Relaxed structures from a DFT study of CO2 adsorbed on Mo(110) precovered with 6.2 O per nm²

They can include metastable forms and reference structures, such as a clean host or a free molecule. Learned potentials proposed many of the starting structures, and made any amorphous part.

A slab (CMo64O9), relaxed in rev-vdW-DF2 with the first 32 atoms held:
74
Lattice="10.9074 0 0 -3.6358 10.2836 0 0 0 22.5" pbc="T T F"
Mo 0 0 6
Mo 2.727 0 6
Mo 5.454 0 6
Mo 8.181 0 6
Mo -0.909 2.571 6
Mo 1.818 2.571 6
Mo 4.545 2.571 6
Mo 7.272 2.571 6
Mo -1.818 5.142 6
Mo 0.909 5.142 6
Mo 3.636 5.142 6
Mo 6.363 5.142 6
Mo -2.727 7.713 6
Mo 0 7.713 6
Mo 2.727 7.713 6
Mo 5.454 7.713 6
Mo 0.909 1.285 8.226
Mo 3.636 1.285 8.226
Mo 6.363 1.285 8.226
Mo 9.089 1.285 8.226
Mo 0 3.856 8.226
Mo 2.727 3.856 8.226
Mo 5.454 3.856 8.226
Mo 8.181 3.856 8.226
Mo -0.909 6.427 8.226
Mo 1.818 6.427 8.226
Mo 4.545 6.427 8.226
Mo 7.272 6.427 8.226
Mo -1.818 8.998 8.226
Mo 0.909 8.998 8.226
Mo 3.636 8.998 8.226
Mo 6.363 8.998 8.226
Mo -0.904 2.566 10.418
Mo 1.786 2.577 10.403
Mo 4.529 2.568 10.432
Mo 7.282 2.567 10.428
Mo 0.875 5.091 10.418
Mo 0.007 7.72 10.449
Mo 5.421 7.716 10.431
Mo 8.195 0.037 10.462
Mo 10.895 0.011 10.473
Mo 3.609 5.143 10.517
Mo 6.333 5.136 10.492
Mo 9.082 5.134 10.496
Mo 2.718 7.72 10.494
Mo 8.171 7.723 10.487
Mo -0.895 10.273 10.49
Mo 1.839 10.276 10.523
Mo 0.892 1.298 12.648
Mo 3.553 1.381 12.566
Mo 1.586 6.457 12.644
Mo 7.06 6.485 12.631
Mo -1.725 8.957 12.636
Mo 3.757 8.99 12.634
Mo 6.275 1.342 12.687
Mo 8.985 1.352 12.657
Mo 0.072 3.814 12.664
Mo 2.799 3.85 12.694
Mo 8.27 3.828 12.694
Mo 5.524 3.864 12.667
Mo -0.947 6.48 12.698
Mo 6.413 8.957 12.681
Mo 4.519 6.532 12.801
Mo 0.793 9.039 12.918
O 7.691 0.41 13.836
O 6.912 4.847 13.823
O -1.311 4.885 13.821
O -3.193 9.966 13.804
O 4.836 0.547 13.864
O 1.421 4.757 13.851
O 4.163 4.829 13.857
C 2.277 7.66 14.236
O 3.625 7.697 14.409
O 1.515 8.434 14.902

A slab (CMo64O9), relaxed in rev-vdW-DF2 with the first 32 atoms held:
74
Lattice="10.9074 0 0 -3.6358 10.2836 0 0 0 22.5" pbc="T T F"
Mo 0 0 6
Mo 2.727 0 6
Mo 5.454 0 6
Mo 8.181 0 6
Mo -0.909 2.571 6
Mo 1.818 2.571 6
Mo 4.545 2.571 6
Mo 7.272 2.571 6
Mo -1.818 5.142 6
Mo 0.909 5.142 6
Mo 3.636 5.142 6
Mo 6.363 5.142 6
Mo -2.727 7.713 6
Mo 0 7.713 6
Mo 2.727 7.713 6
Mo 5.454 7.713 6
Mo 0.909 1.285 8.226
Mo 3.636 1.285 8.226
Mo 6.363 1.285 8.226
Mo 9.089 1.285 8.226
Mo 0 3.856 8.226
Mo 2.727 3.856 8.226
Mo 5.454 3.856 8.226
Mo 8.181 3.856 8.226
Mo -0.909 6.427 8.226
Mo 1.818 6.427 8.226
Mo 4.545 6.427 8.226
Mo 7.272 6.427 8.226
Mo -1.818 8.998 8.226
Mo 0.909 8.998 8.226
Mo 3.636 8.998 8.226
Mo 6.363 8.998 8.226
Mo 10.902 0.012 10.439
Mo 1.817 2.559 10.442
Mo 4.549 2.562 10.443
Mo 7.288 2.579 10.428
Mo 9.986 2.587 10.402
Mo 2.68 7.734 10.433
Mo 8.169 7.716 10.437
Mo 5.426 0.012 10.501
Mo 8.161 0.03 10.48
Mo -1.81 5.135 10.486
Mo 0.909 5.134 10.496
Mo 3.631 5.138 10.484
Mo 6.361 5.141 10.509
Mo -0.029 7.705 10.459
Mo 5.437 7.735 10.498
Mo -0.9 10.269 10.5
Mo 0.804 1.34 12.56
Mo 9.094 1.284 12.655
Mo 6.3 1.423 12.675
Mo 0.105 3.825 12.69
Mo 8.29 3.836 12.686
Mo 2.848 3.871 12.678
Mo 5.567 3.861 12.693
Mo -1.066 6.481 12.669
Mo 1.746 6.5 12.683
Mo 7.271 6.466 12.679
Mo 4.346 6.564 12.697
Mo 0.936 8.933 12.738
Mo 6.366 8.949 12.669
Mo -1.894 9.022 12.675
Mo 3.543 9.019 12.678
Mo 3.584 1.35 12.755
O 2.094 0.37 13.806
O -1.245 4.835 13.835
O 6.946 4.822 13.837
O 1.455 4.89 13.819
O 4.209 4.852 13.836
O 5.893 7.356 13.842
O 4.9 9.976 13.789
C 4.827 0.518 14.293
O 5.899 1.166 14.693
O 0.987 9.559 14.689

A slab (CMo64O9), relaxed in rev-vdW-DF2 with the first 32 atoms held:
74
Lattice="10.9074 0 0 -3.6358 10.2836 0 0 0 22.5" pbc="T T F"
Mo 0 0 6
Mo 2.727 0 6
Mo 5.454 0 6
Mo 8.181 0 6
Mo -0.909 2.571 6
Mo 1.818 2.571 6
Mo 4.545 2.571 6
Mo 7.272 2.571 6
Mo -1.818 5.142 6
Mo 0.909 5.142 6
Mo 3.636 5.142 6
Mo 6.363 5.142 6
Mo -2.727 7.713 6
Mo 0 7.713 6
Mo 2.727 7.713 6
Mo 5.454 7.713 6
Mo 0.909 1.285 8.226
Mo 3.636 1.285 8.226
Mo 6.363 1.285 8.226
Mo 9.089 1.285 8.226
Mo 0 3.856 8.226
Mo 2.727 3.856 8.226
Mo 5.454 3.856 8.226
Mo 8.181 3.856 8.226
Mo -0.909 6.427 8.226
Mo 1.818 6.427 8.226
Mo 4.545 6.427 8.226
Mo 7.272 6.427 8.226
Mo -1.818 8.998 8.226
Mo 0.909 8.998 8.226
Mo 3.636 8.998 8.226
Mo 6.363 8.998 8.226
Mo 10.002 2.549 10.422
Mo 1.821 2.563 10.433
Mo 4.525 2.589 10.405
Mo 7.263 2.568 10.441
Mo 0.878 5.088 10.422
Mo 8.15 7.702 10.442
Mo 0.003 0.009 10.502
Mo 2.731 0 10.483
Mo 8.198 0.027 10.453
Mo 6.337 5.136 10.496
Mo 9.082 5.126 10.493
Mo 3.621 5.151 10.525
Mo -0.005 7.733 10.477
Mo 2.72 7.718 10.482
Mo 5.44 7.718 10.451
Mo 1.814 10.276 10.495
Mo 3.626 1.334 12.636
Mo 6.274 1.353 12.578
Mo 7.122 6.508 12.65
Mo 3.693 9.035 12.614
Mo 9.026 1.343 12.681
Mo 0.829 1.357 12.702
Mo 0.104 3.806 12.675
Mo 2.822 3.833 12.704
Mo 8.279 3.849 12.68
Mo 5.52 3.865 12.686
Mo 1.626 6.429 12.657
Mo -0.976 6.463 12.674
Mo -1.798 8.892 12.659
Mo 6.429 8.996 12.67
Mo 4.524 6.558 12.795
Mo 0.88 9.01 12.832
O 10.447 0.317 13.844
O 7.591 0.464 13.802
O -1.269 4.87 13.825
O 6.914 4.853 13.819
O -0.692 10.096 13.808
O 1.437 4.763 13.859
O 4.171 4.853 13.861
C 2.276 7.705 14.202
O 3.621 7.769 14.39
O 1.488 8.53 14.81

A slab (CMo64O9), relaxed in rev-vdW-DF2 with the first 32 atoms held:
74
Lattice="10.9074 0 0 -3.6358 10.2836 0 0 0 22.5" pbc="T T F"
Mo 0 0 6
Mo 2.727 0 6
Mo 5.454 0 6
Mo 8.181 0 6
Mo -0.909 2.571 6
Mo 1.818 2.571 6
Mo 4.545 2.571 6
Mo 7.272 2.571 6
Mo -1.818 5.142 6
Mo 0.909 5.142 6
Mo 3.636 5.142 6
Mo 6.363 5.142 6
Mo -2.727 7.713 6
Mo 0 7.713 6
Mo 2.727 7.713 6
Mo 5.454 7.713 6
Mo 0.909 1.285 8.226
Mo 3.636 1.285 8.226
Mo 6.363 1.285 8.226
Mo 9.089 1.285 8.226
Mo 0 3.856 8.226
Mo 2.727 3.856 8.226
Mo 5.454 3.856 8.226
Mo 8.181 3.856 8.226
Mo -0.909 6.427 8.226
Mo 1.818 6.427 8.226
Mo 4.545 6.427 8.226
Mo 7.272 6.427 8.226
Mo -1.818 8.998 8.226
Mo 0.909 8.998 8.226
Mo 3.636 8.998 8.226
Mo 6.363 8.998 8.226
Mo 2.705 0.012 10.411
Mo 8.179 0.001 10.421
Mo 0.907 5.138 10.441
Mo 6.337 5.154 10.43
Mo -2.688 7.745 10.406
Mo 5.457 0.004 10.488
Mo 10.901 0.012 10.468
Mo 1.805 2.587 10.484
Mo 4.528 2.562 10.458
Mo 7.261 2.596 10.466
Mo 9.973 2.597 10.507
Mo 3.658 5.142 10.461
Mo 9.062 5.161 10.462
Mo 0.007 7.709 10.492
Mo 2.747 7.698 10.523
Mo 5.484 7.703 10.504
Mo 3.577 1.241 12.649
Mo 8.075 3.874 12.646
Mo 7.371 6.52 12.644
Mo 6.283 9.124 12.596
Mo 6.396 1.163 12.667
Mo 0.978 1.259 12.655
Mo 9.031 1.295 12.682
Mo 5.372 3.763 12.678
Mo -0.121 3.919 12.715
Mo 2.609 3.912 12.674
Mo -0.822 6.435 12.689
Mo 1.9 6.381 12.704
Mo 3.721 8.935 12.722
Mo -1.866 9.076 12.659
Mo 0.752 9.107 12.697
Mo 4.629 6.352 12.813
O 4.907 2.101 13.811
O 1.312 2.911 13.832
O 9.43 2.895 13.841
O 0.549 7.392 13.833
O -2.223 7.523 13.842
O 2.32 9.857 13.841
O 3.232 7.341 13.866
C 6.365 5.492 14.182
O 6.687 4.189 14.349
O 5.358 5.994 14.808
